Relaxed surfaces of LaBi6SbS12 (P21/m)

Miller indices refer to the conventional cell with roughly a = 22.6 Å, b = 4.0 Å, c = 11.0 Å, beta = 88.9°. A slab's termination, or an adsorbate's site, needn't be the most stable one. Unless it was free, the lattice is the bulk crystal's, which may come from another functional.

A (100) slab (12 Bi, 2 La, 24 S and 2 Sb atoms), relaxed in r2SCAN+rVV10 with the first 24 atoms held:
40
Lattice="3.9798 0 0 0 11.0246 0 0 0 37.4623" pbc="T T F"
Bi 2.985 0.513 12.099
S 0.995 2.309 12.688
S 2.985 7.912 13.504
Bi 0.995 6.175 14.073
S 0.995 10.611 14.597
S 2.985 4.32 15.383
Bi 2.985 9.362 15.883
Bi 0.995 2.323 15.952
S 0.995 7.121 16.493
S 2.985 0.91 17.273
Bi 2.985 5.394 17.845
S 0.995 3.558 18.333
S 2.985 9.373 19.04
La 0.995 0.466 19.578
S 0.995 6.48 20.109
Sb 2.985 7.912 21.031
S 2.985 1.856 21.124
S 0.995 9.906 22.022
Sb 0.995 3.85 22.115
S 2.985 5.282 23.037
La 2.985 0.272 23.568
S 0.995 2.389 24.106
S 2.985 8.205 24.813
Bi 0.995 6.368 25.301
S 2.985 9.121 7.719
Bi 0.995 10.747 8.501
S 0.995 6.2 8.673
S 2.985 1.631 9.714
Bi 2.985 7.435 9.887
Bi 0.995 3.764 10.438
S 0.995 9.757 10.843
S 2.985 5.086 11.638
S 0.995 10.849 25.868
S 2.985 4.639 26.614
Bi 2.985 9.439 27.146
Bi 0.995 2.253 27.453
S 0.995 7.481 27.787
S 2.985 1.052 28.698
Bi 2.985 5.508 28.998
S 0.995 3.887 29.709

A (11-3) slab (48 Bi, 8 La, 96 S and 8 Sb atoms), relaxed in r2SCAN+rVV10 with the first 64 atoms held:
160
Lattice="16.2508 0 0 -2.6737 22.8318 0 0 0 27.2933" pbc="T T F"
S 5.391 15.35 11.531
Bi 2.71 14.77 11.638
Bi 13.372 12.766 11.713
S 6.238 21.066 11.706
Bi 8.946 20.582 11.77
S -1.682 21.796 11.835
S 0.067 13.486 11.877
S 11.579 19.231 11.865
S 0.62 17.334 11.977
La 1.216 22.356 11.969
Bi -1.69 18.665 12.238
S 11.036 11.591 12.274
S 8.728 14.402 12.342
Bi 5.203 7.329 12.379
La 2.296 3.637 12.647
S 2.893 8.66 12.639
S 3.446 12.508 12.739
S 5.195 4.198 12.781
Bi 10.818 5.411 12.847
S 8.185 6.763 12.752
S 13.526 4.927 12.91
Bi 6.391 13.228 12.903
Bi 0.803 11.224 12.978
Bi 8.827 9.252 13.126
S 6.186 9.827 13.125
S 14.373 10.644 13.085
Sb 13.328 1.15 13.189
S -0.109 2.147 13.174
S 11.547 7.955 13.309
S 0.533 6.056 13.362
Bi 14.364 7.406 13.5
S 10.894 0.274 13.604
S 8.619 3.239 13.689
Bi 2.476 18.939 13.794
S 0.056 20.289 13.931
S 5.293 18.39 13.984
S 3.372 1.366 14.119
Sb 6.186 2.363 14.104
S 2.467 15.701 14.208
S 10.654 16.518 14.168
Bi 8.013 17.093 14.167
Bi -0.214 15.121 14.315
Bi 10.448 13.117 14.39
Bi 6.022 20.934 14.446
S 3.314 21.418 14.383
S 8.655 19.582 14.542
S 11.645 22.147 14.512
S 13.393 13.837 14.554
La -1.707 22.707 14.646
S 13.947 17.685 14.654
Bi 11.637 19.016 14.915
S 8.112 11.942 14.951
S 5.804 14.754 15.019
Bi 2.279 7.68 15.055
La 15.623 3.989 15.324
S -0.031 9.011 15.316
S 5.261 7.114 15.428
S 0.522 12.859 15.416
S 2.271 4.549 15.458
Bi 7.894 5.762 15.524
S 10.602 5.279 15.587
Bi 3.468 13.579 15.58
Bi 14.13 11.575 15.655
S 11.449 10.995 15.762
S 5.766 1.458 7.865
Sb 3.427 0.695 8.097
S 13.508 22.286 8.332
S 5.543 19.658 8.483
S 10.995 17.693 8.605
Bi 8.456 18.338 8.648
S 0.078 15.657 8.726
S 8.225 15.059 8.781
Bi 13.865 16.405 8.922
Bi 5.737 14.405 9.109
S 9.125 20.775 9.1
S 1.389 21.432 9.084
S -1.816 18.877 9.185
S 2.984 13.075 9.271
Bi 0.107 12.48 9.387
Bi 11.986 20.165 9.363
La 4.192 21.984 9.436
S 13.919 11.557 9.523
S 3.416 16.756 9.494
Bi 1.175 17.925 9.507
S 5.847 7.924 9.942
S 11.607 14.258 9.917
S 8.122 4.062 10.038
La 5.398 3.32 10.071
S 11.154 6.457 10.106
Bi 8.265 6.952 10.056
S 6.364 12.113 10.079
S 0.184 4.495 10.196
Bi 9.369 13.112 10.163
S 2.891 1.794 10.277
Bi 13.893 5.118 10.337
Sb 16.051 0.636 10.396
S 9.178 9.469 10.535
S 1.045 10.316 10.486
S 14.489 7.608 10.648
Bi 3.895 11.067 10.563
S 3.419 5.551 10.724
Bi 11.855 8.793 10.83
Bi 5.159 18.605 10.754
Bi 1.168 6.799 10.859
S 10.959 22.797 10.947
S 8.172 18.033 11.221
Bi 10.917 16.631 11.318
S 2.902 19.978 11.268
S 6.247 0.995 11.436
Sb 9.191 2.279 11.446
S 11.437 3.087 11.36
S 13.582 16.201 11.519
Sb 10.322 1.234 15.848
S 3.257 10.144 15.774
S 8.076 0.426 15.933
S 13.266 2.518 15.857
S 13.938 6.367 16.025
Bi 5.923 9.714 15.975
S 8.668 8.311 16.073
S 5.88 3.548 16.346
Bi -0.579 19.546 16.435
Bi 11.681 7.74 16.539
Bi 4.984 17.551 16.463
S 2.351 18.737 16.646
S 13.421 20.794 16.569
Bi 12.945 15.278 16.73
S -0.456 16.028 16.807
S 7.662 16.876 16.759
Sb 3.463 2.877 16.898
S 0.372 1.719 17.016
Bi 2.947 21.227 16.956
Bi 7.471 13.232 17.13
S 0.405 21.849 17.098
La 14.115 0.193 17.222
S 10.475 14.232 17.214
Bi 8.575 19.393 17.237
S 5.685 19.887 17.188
S 8.717 22.283 17.256
S 5.233 12.087 17.376
S 10.993 18.421 17.351
Bi -0.586 8.419 17.787
S 13.423 9.588 17.799
S 2.92 14.788 17.77
La 12.648 4.36 17.857
Bi 4.854 6.18 17.931
Bi 0.482 13.865 17.906
S 13.856 13.269 18.023
S 2.405 7.468 18.109
S 15.451 4.913 18.209
S 7.714 5.57 18.193
Bi 11.103 11.94 18.184
Bi 2.975 9.94 18.371
S 8.614 11.285 18.512
Bi 8.384 8.007 18.645
S 0.511 10.687 18.568
S 5.844 8.652 18.688
S 11.297 6.686 18.81
S 3.332 4.058 18.961
Sb -0.164 2.818 19.196
S 13.748 2.055 19.428

A (201) slab (24 Bi, 4 La, 48 S and 4 Sb atoms), relaxed in r2SCAN+rVV10 with the first 44 atoms held:
80
Lattice="3.9798 0 0 0 31.3449 0 0 0 32.7237" pbc="T T F"
S 2.985 2.577 12.247
S 2.985 18.331 12.319
S 0.995 27.422 12.443
S 0.995 11.831 12.514
S 2.985 8.572 13.027
S 2.985 24.229 13.145
Bi 2.985 13.444 13.375
Bi 2.985 29.045 13.432
La 2.985 21.368 13.691
S 0.995 31.216 13.744
S 0.995 15.673 13.808
Bi 2.985 6.098 13.894
Bi 2.985 1.861 14.94
Bi 2.985 17.465 14.857
S 0.995 3.654 14.953
S 0.995 19.396 14.964
Bi 0.995 9.584 15.085
Sb 0.995 24.893 15.27
S 0.995 6.915 15.599
S 0.995 22.445 15.592
S 0.995 28.161 15.782
S 0.995 12.451 15.851
S 2.985 9.582 16.872
S 2.985 25.217 16.942
S 2.985 15.118 17.125
S 2.985 30.933 17.131
Sb 2.985 28.485 17.454
Bi 2.985 12.449 17.638
S 2.985 2.637 17.76
S 2.985 18.379 17.771
Bi 0.995 20.172 17.783
Bi 0.995 4.567 17.866
Bi 0.995 15.935 18.83
S 2.985 6.36 18.916
La 0.995 0.665 19.033
S 2.985 22.162 18.98
Bi 0.995 8.589 19.349
Bi 0.995 24.333 19.292
S 0.995 29.149 19.579
S 0.995 13.461 19.696
S 2.985 10.202 20.209
S 2.985 25.956 20.281
S 0.995 3.702 20.405
S 0.995 19.456 20.476
S 0.995 3.027 8.946
S 0.995 18.946 9.007
S 2.985 7.132 9.095
S 2.985 22.789 9.169
S 2.985 10.714 9.56
S 2.985 26.23 9.607
Bi 2.985 4.415 10.01
Bi 0.995 12.37 9.957
Sb 2.985 20.394 9.966
Bi 0.995 28.042 9.978
Bi 0.995 8.041 10.666
La 0.995 24.112 10.869
S 2.985 30.059 10.91
S 2.985 14.552 10.994
Bi 0.995 0.943 11.336
Bi 0.995 16.817 11.288
S 0.995 21.445 11.763
S 0.995 5.725 11.856
S 2.985 16.308 20.867
S 2.985 0.588 20.96
Bi 2.985 5.216 21.435
Bi 2.985 21.09 21.388
S 0.995 7.481 21.73
S 0.995 23.319 21.813
La 2.985 29.266 21.855
Bi 2.985 13.992 22.058
Bi 0.995 17.618 22.713
Bi 2.985 25.336 22.746
Sb 0.995 1.639 22.758
Bi 2.985 9.663 22.766
S 0.995 27.148 23.117
S 0.995 11.319 23.164
S 0.995 14.901 23.628
S 0.995 30.589 23.555
S 2.985 3.087 23.717
S 2.985 19.006 23.777

A (20-1) slab (24 Bi, 4 La, 48 S and 4 Sb atoms), relaxed in r2SCAN+rVV10:
80
Lattice="3.9798 0 0 0 31.8595 0 0 0 30.4348" pbc="T T F"
S 3.019 12.17 7.921
S 1.03 8.096 8.048
S 1.042 24.084 7.977
S 3.032 28.219 8.028
S 1.028 20.437 8.488
S 1.044 4.495 8.818
Bi 3.018 18.768 8.895
Bi 1.029 10.797 9.03
Bi 1.042 26.802 9.14
Sb 3.033 2.926 9.251
Bi 3.034 23.094 9.441
Bi 3.019 7.158 9.587
S 1.028 16.502 9.815
S 1.042 0.543 9.974
Bi 3.018 14.33 10.143
La 3.032 30.414 10.08
S 3.033 25.309 10.85
S 3.019 9.462 10.863
S 1.028 12.748 11.12
S 1.042 28.621 11.157
S 3.019 19.134 11.442
S 3.031 3.189 11.675
S 1.041 22.442 11.871
S 1.03 6.608 11.957
Bi 1.027 17.356 12.309
S 3.019 15.298 12.635
La 1.041 1.362 12.843
Bi 1.03 9.003 12.906
Bi 1.043 24.834 12.925
S 3.031 31.103 12.873
Bi 3.031 21.416 13.722
Sb 1.046 29.051 13.708
S 3.018 11.562 13.808
Bi 3.022 5.59 13.935
Bi 1.028 13.36 13.873
S 3.033 27.359 13.856
S 3.02 8.223 14.647
S 3.024 18.581 14.637
S 3.033 23.973 14.592
S 3.029 2.72 14.749
S 1.041 21.385 15.675
S 1.04 0.133 15.833
S 1.032 5.524 15.786
S 1.032 15.883 15.776
Bi 1.034 18.515 16.49
Bi 3.019 10.746 16.553
S 1.028 12.545 16.615
S 1.045 28.605 16.57
Bi 1.038 2.689 16.704
Sb 3.03 26.913 16.721
Bi 3.022 15.105 17.519
Bi 3.029 31.131 17.502
La 3.035 22.743 17.584
S 1.046 24.86 17.554
S 1.029 8.808 17.788
Bi 3.019 6.75 18.118
S 3.023 17.501 18.466
S 3.03 1.664 18.553
S 1.046 20.915 18.749
S 1.029 4.972 18.983
S 3.018 11.359 19.303
S 3.036 27.342 19.269
S 1.031 14.646 19.56
S 1.042 30.656 19.576
Bi 1.029 9.776 20.28
La 1.046 25.55 20.347
S 3.036 23.561 20.451
S 3.018 7.606 20.609
Bi 1.028 16.949 20.838
Bi 1.046 1.011 20.986
Sb 1.048 21.179 21.173
Bi 3.035 29.163 21.287
Bi 3.02 13.309 21.394
Bi 1.029 5.339 21.53
S 3.04 19.61 21.607
S 3.018 3.67 21.933
S 3.033 0.021 22.449
S 3.021 16.01 22.375
S 1.044 27.746 22.398
S 1.03 11.934 22.501

A (013) slab (48 Bi, 8 La, 96 S and 8 Sb atoms), relaxed in r2SCAN+rVV10 with the first 80 atoms held:
160
Lattice="16.2508 0 0 0.2501 22.6393 0 0 0 25.2793" pbc="T T F"
La 2.296 2.147 10.52
S 5.195 2.688 10.719
Bi 5.203 5.844 10.689
Bi 13.372 11.322 10.672
Bi 2.71 13.321 10.834
S 5.391 13.91 10.797
Bi 5.4 17.173 10.768
Sb 13.578 22.253 10.764
S 16.142 0.605 10.866
S 13.526 3.397 10.933
Bi 10.818 3.885 10.928
S 16.317 12.018 10.92
S 13.578 14.726 10.854
Bi 10.937 15.296 10.92
S 8.217 16.606 10.892
S 8.185 5.239 10.993
S 2.893 7.136 11.106
S 11.036 10.09 11.09
S 2.98 18.498 11.064
S 11.144 21.334 11.073
S 8.619 1.628 11.507
S 0.533 4.464 11.515
S 8.728 12.873 11.49
S 0.62 15.827 11.474
S 11.579 17.724 11.587
S 6.238 19.565 11.646
S 11.547 6.356 11.687
Bi 8.827 7.666 11.659
S 6.186 8.237 11.726
Bi 0.803 9.641 11.746
S 3.446 10.945 11.66
Bi 8.946 19.077 11.652
S 3.622 22.357 11.713
Sb 6.186 0.71 11.816
Bi 14.364 5.789 11.812
S 14.373 9.053 11.783
Bi 6.391 11.64 11.908
Bi 14.561 17.118 11.89
S 14.568 20.274 11.86
La 1.216 20.815 12.06
La 15.623 2.18 13.219
S 2.271 2.72 13.419
Bi 2.279 5.877 13.389
Bi 10.448 11.355 13.372
Bi 16.037 13.353 13.534
S 2.467 13.942 13.496
Bi 2.476 17.206 13.467
Sb 10.654 22.285 13.463
S 13.218 0.637 13.566
S 10.602 3.429 13.633
Bi 7.894 3.917 13.627
S 13.393 12.05 13.62
S 10.654 14.758 13.553
Bi 8.013 15.329 13.62
S 5.293 16.638 13.592
S 5.261 5.271 13.693
S 16.22 7.168 13.806
S 8.112 10.122 13.789
S 16.307 18.531 13.764
S 8.221 21.366 13.772
S 5.695 1.66 14.207
S 13.86 4.496 14.215
S 5.804 12.905 14.19
S 13.947 15.859 14.173
S 8.655 17.756 14.286
S 3.314 19.598 14.346
S 8.623 6.389 14.387
Bi 5.903 7.698 14.359
S 3.262 8.269 14.426
Bi 14.13 9.674 14.445
S 0.522 10.977 14.359
Bi 6.022 19.11 14.352
S 0.698 22.39 14.413
Sb 3.262 0.742 14.516
Bi 11.44 5.821 14.512
S 11.449 9.085 14.483
Bi 3.468 11.672 14.607
Bi 11.637 17.15 14.59
S 11.645 20.307 14.56
La 14.543 20.847 14.76
S 8.034 2.861 7.958
S 8.201 14.008 8.041
La 5.288 2.006 8.052
S 16.323 14.55 8.069
S 2.942 0.522 8.204
S 0.165 3.273 8.207
S 11.041 16.629 8.243
S 11.135 5.259 8.341
Bi 8.249 5.711 8.336
Bi 16.35 11.338 8.327
S 2.972 11.934 8.271
Bi 5.713 13.289 8.277
Bi 13.848 15.284 8.313
Bi 8.321 17.24 8.31
Bi 13.867 3.894 8.398
S 5.842 6.762 8.378
S 13.912 10.383 8.351
S 5.73 18.274 8.426
S 14.075 21.475 8.437
Sb 16.442 22.289 8.459
S 3.419 4.292 8.863
S 14.457 17.692 8.925
S 14.47 6.33 8.981
S 6.351 10.89 8.965
S 9.175 19.561 9.048
Sb 9.127 0.922 9.148
Bi 1.162 5.502 9.132
S 9.166 8.174 9.105
S 11.6 13.053 9.102
S 3.455 15.522 9.075
Bi 1.249 16.706 9.114
S 6.576 22.36 9.103
S 11.397 1.786 9.199
S 1.04 9.046 9.161
Bi 9.379 11.906 9.158
Bi 11.958 18.846 9.229
S 1.29 20.274 9.198
Bi 11.846 7.508 9.31
Bi 3.882 9.795 9.315
La 4.297 20.785 9.426
La 12.542 2.21 15.853
Bi 12.958 13.2 15.964
Bi 4.994 15.487 15.969
S 15.55 2.72 16.082
Bi 4.881 4.148 16.051
Bi 7.461 11.089 16.122
S 15.8 13.949 16.118
Bi 15.678 17.492 16.148
S 5.443 21.209 16.08
Sb 7.713 22.073 16.132
S 10.263 0.634 16.176
S 7.665 3.434 16.231
Bi 15.591 6.289 16.166
S 13.385 7.473 16.204
S 5.24 9.941 16.177
S 7.674 14.821 16.174
S 10.488 12.104 16.315
S 2.37 16.665 16.298
S 2.382 5.302 16.354
S 13.421 18.702 16.416
Sb 0.397 0.705 16.82
S 2.764 1.519 16.842
S 11.11 4.721 16.853
S 2.928 12.612 16.928
S 10.997 16.233 16.901
Bi 8.59 17.284 16.943
S 5.705 17.735 16.938
Bi 2.973 19.101 16.881
Bi 8.519 5.755 16.969
S 5.799 6.365 17.037
Bi 2.991 7.71 16.966
Bi 11.127 9.705 17.003
S 13.868 11.061 17.008
Bi 0.489 11.657 16.953
S 0.424 19.721 17.072
S 13.898 22.472 17.075
S 0.517 8.444 17.21
S 8.639 8.987 17.239
La 11.551 20.989 17.227
S 8.806 20.134 17.322

A (212) slab (48 Bi, 8 La, 96 S and 8 Sb atoms), relaxed in r2SCAN+rVV10 with the first 68 atoms held:
160
Lattice="13.5976 0 0 4.9581 23.4813 0 0 0 28.5224" pbc="T T F"
S 11.304 9.105 11.945
S 13.803 20.914 11.979
S 7.899 10.114 12.218
S 10.293 21.966 12.186
Bi 0.948 1.651 12.319
Bi 9.095 7.684 12.444
Bi 3.513 13.383 12.381
La 7.411 21.348 12.403
S 10.694 12.828 12.514
Sb 11.477 19.82 12.481
S 8.325 1.019 12.578
S 6.157 6.928 12.582
Bi 5.277 9.397 12.603
S 8.696 18.746 12.648
Bi 3.58 5.513 12.808
S 2.7 7.982 12.83
S 14.13 13.891 12.834
S 5.119 19.645 12.763
S 11.761 2.082 12.898
Sb 15.936 18.572 12.93
Bi 5.344 1.527 13.031
Bi 13.361 7.226 12.967
La 6.404 17.043 13.008
Bi 7.91 13.259 13.093
S 14.557 4.796 13.193
S 3.522 16.425 13.226
S 13.61 17.477 13.433
S 11.151 5.805 13.466
Bi 9.093 3.204 13.755
Bi 11.565 15.035 13.774
S 13.606 10.458 14.042
S 16.173 22.172 14.1
S 3.166 2.532 14.223
S 5.6 14.323 14.202
S 3.362 11.521 14.3
S 5.886 23.211 14.32
S 8.911 15.362 14.422
S 6.519 3.595 14.481
Bi 13.519 22.499 14.748
Bi 11.033 10.848 14.768
S 8.975 8.248 15.056
S 11.474 20.057 15.09
S 5.569 9.257 15.329
S 7.964 21.109 15.297
Bi 12.216 0.794 15.429
Bi 14.782 12.526 15.492
La 5.082 20.491 15.514
Bi 6.765 6.827 15.555
S 8.364 11.971 15.625
Sb 9.148 18.962 15.592
S 5.996 0.162 15.689
S 3.828 6.071 15.693
Bi 2.948 8.54 15.714
S 6.367 17.889 15.759
Bi 1.251 4.656 15.919
S 13.968 7.125 15.94
S 11.8 13.034 15.945
S 16.387 18.788 15.874
S 9.431 1.225 16.009
Sb 13.606 17.715 16.041
Bi 3.014 0.669 16.141
Bi 11.031 6.369 16.078
La 4.075 16.186 16.119
Bi 5.58 12.402 16.204
S 12.227 3.939 16.304
S 14.79 15.568 16.336
S 11.281 16.62 16.544
S 8.821 4.947 16.577
S 4.686 12.149 7.777
S 2.477 0.342 7.881
S 5.661 1.399 8.161
S 8.083 13.036 8.289
Bi 15.938 12.5 8.595
Bi 13.668 0.598 8.659
S 13.725 9.922 9.087
S 10.33 10.951 9.14
S 12.677 22.772 9.083
Bi 5.93 13.969 9.21
Bi 3.607 2.402 9.269
S 16.123 21.654 9.274
La 9.79 22.204 9.321
S 10.591 1.784 9.442
Bi 11.57 8.631 9.405
S 12.989 13.597 9.406
S 8.507 7.748 9.518
Bi 7.837 10.362 9.518
S 10.992 19.63 9.479
Sb 13.893 20.65 9.505
S 5.002 8.85 9.744
S 7.518 20.479 9.72
S 14.074 2.853 9.801
S 16.445 14.697 9.786
Bi 7.784 1.861 9.961
Bi 6.097 6.584 9.957
La 8.855 18.011 10.049
S 3.331 5.644 10.15
Bi 10.282 13.834 10.06
S 5.929 17.297 10.133
Bi 2.171 8.063 10.152
Sb 4.668 19.371 10.209
S 13.492 6.608 10.447
S 15.978 18.253 10.452
Bi 14 15.556 10.803
Bi 11.451 3.745 10.862
S 2.405 11.278 10.971
S 4.981 22.952 11.044
S 3.292 0.593 11.24
S 5.496 3.335 11.165
S 7.912 15.157 11.177
S 11.234 16.146 11.249
S 5.699 12.332 11.274
S 8.863 4.371 11.377
Bi 13.388 11.604 11.414
Bi 15.861 23.198 11.419
Bi 6.738 2.448 17.108
S 11.263 9.682 17.145
Bi 9.223 14.336 17.104
S 0.829 1.721 17.248
S 3.236 13.46 17.282
S 13.85 21.388 17.274
S 17.172 22.377 17.345
S 14.629 10.718 17.357
S 6.505 14.582 17.478
S 4.123 2.774 17.551
Bi 8.675 10.308 17.66
Bi 11.084 21.978 17.72
S 6.634 7.445 18.075
S 9.106 19.281 18.071
Sb 6.818 18.163 18.313
Bi 4.357 5.99 18.37
S 3.197 8.408 18.373
S 5.557 20.238 18.389
Bi 9.843 0.219 18.463
La 16.229 19.523 18.473
Bi 14.028 7.469 18.565
Bi 12.341 12.191 18.561
S 6.051 11.2 18.721
S 8.638 22.837 18.737
S 1.526 5.203 18.778
S 3.968 17.055 18.803
Bi 12.288 3.691 19.005
S 11.618 6.305 19.005
Sb 11.19 16.884 19.018
S 14.092 17.904 19.043
S 7.136 0.456 19.117
Bi 8.555 5.422 19.117
S 9.535 12.268 19.081
La 15.293 15.33 19.202
S 8.96 15.88 19.249
Bi 0.598 0.084 19.313
Bi 2.921 11.651 19.254
S 9.795 3.102 19.382
S 6.401 4.131 19.436
S 12.406 14.762 19.44
Bi 4.188 1.553 19.927
Bi 6.457 13.455 19.863
S 12.042 1.017 20.234
S 14.465 12.654 20.361
S 4.051 13.71 20.642
S 1.842 1.903 20.746

A (211) slab (36 Bi, 6 La, 72 S and 6 Sb atoms), relaxed in r2SCAN+rVV10 with the first 48 atoms held:
120
Lattice="11.7209 0 0 3.0494 23.8045 0 0 0 25.8159" pbc="T T F"
S 6.36 15.66 10.847
S 4.964 3.697 10.876
S 10.092 4.526 10.868
S 11.564 16.475 10.863
S 8.171 1.541 11.393
S 1.654 2.357 11.409
Bi 1.87 9.064 11.447
S 9.643 13.491 11.388
S 3.05 14.32 11.38
Sb 3.283 21.35 11.53
S 12.204 11.389 11.677
S 13.631 23.397 11.674
S 4.256 7.332 11.79
S 5.757 19.166 11.759
S 5.006 0.232 11.99
S 6.428 12.155 11.958
S 10.859 8.056 12.307
S 12.454 20.038 12.36
Bi 2.544 4.558 12.462
Bi 4.061 16.548 12.488
La 10.963 22.529 12.604
Bi 10.591 2.593 12.654
Bi 9.838 10.439 12.695
Bi 12.216 14.492 12.691
Bi 6.167 2.367 13.125
Bi 8.545 6.42 13.121
Bi 7.792 14.266 13.162
La 10.47 18.135 13.212
Bi 2.602 0.31 13.328
Bi 4.119 12.301 13.353
S 7.524 8.803 13.509
S 8.979 20.625 13.456
S 13.378 16.627 13.826
S 11.955 4.704 13.858
S 2.407 9.527 14.026
S 6.18 5.469 14.139
S 7.802 17.267 14.142
S 3.954 21.497 14.057
Sb 6.429 19.314 14.286
S 3.612 2.539 14.436
S 8.74 3.368 14.428
Bi 4.792 7.795 14.369
S 5.009 14.502 14.407
S 10.212 15.318 14.423
S 8.292 12.333 14.948
S 1.699 13.162 14.94
S 6.82 0.383 14.953
S 0.302 1.199 14.969
S 9.625 2.688 7.825
S 2.931 3.445 7.801
S 4.346 15.453 7.767
S 11.096 14.38 7.95
S 0.336 0.734 8.11
Bi 3.142 10.193 8.052
S 2.011 12.664 8.168
S 7.754 13.375 8.25
S 6.522 1.408 8.311
S 5.087 8.214 8.259
Sb 4.512 22.294 8.26
S 6.548 19.988 8.35
S 12.533 9.262 8.611
S 13.999 21.281 8.612
La 9.341 0.008 9.042
Bi 2.01 15.243 9.043
Bi 0.497 3.212 9.051
Bi 3.874 5.445 9.121
Bi 11.413 11.834 9.089
Bi 5.336 17.54 9.156
Bi 7.913 3.475 9.484
Bi 9.237 15.214 9.452
Bi 4.337 1.471 9.598
Bi 5.629 13.516 9.56
La 11.948 19.371 9.804
S 10.594 21.791 9.802
Bi 9.937 7.712 9.866
S 8.973 10.032 9.956
S 2.954 17.777 10.246
S 1.59 5.821 10.268
S 7.587 6.68 10.539
Bi 6.013 8.925 10.516
S 3.744 10.704 10.519
S 9.248 18.49 10.458
Sb 7.669 20.393 10.485
S 5.285 22.622 10.587
S 4.427 18.041 15.229
S 2.918 6.155 15.297
Bi 12.371 7.934 15.299
S 10.796 10.178 15.277
Sb 13.764 20.271 15.331
S 12.185 22.174 15.358
S 5.073 11.038 15.548
S 6.758 22.887 15.57
S 9.411 6.827 15.86
Bi 8.446 9.147 15.95
S 10.839 18.872 16.014
La 9.485 21.292 16.012
Bi 2.325 15.388 16.218
Bi 1.033 3.342 16.256
Bi 10.47 13.384 16.332
Bi 9.147 1.645 16.364
Bi 6.971 5.025 16.727
Bi 2.789 11.414 16.695
Bi 4.376 23.123 16.66
Bi 4.653 1.616 16.773
Bi 6.165 13.646 16.765
La 9.043 16.851 16.774
S 5.851 7.597 17.204
S 7.434 19.383 17.204
S 11.862 15.451 17.505
S 3.164 20.675 17.466
S 10.63 3.484 17.566
S 4.651 4.195 17.648
S 1.575 8.644 17.556
Sb 5.2 18.369 17.555
S 6.327 16.125 17.706
Bi 3.521 6.666 17.764
S 7.287 2.479 17.866
S 2.317 1.406 18.049
S 3.732 13.414 18.015
S 8.758 14.171 17.991
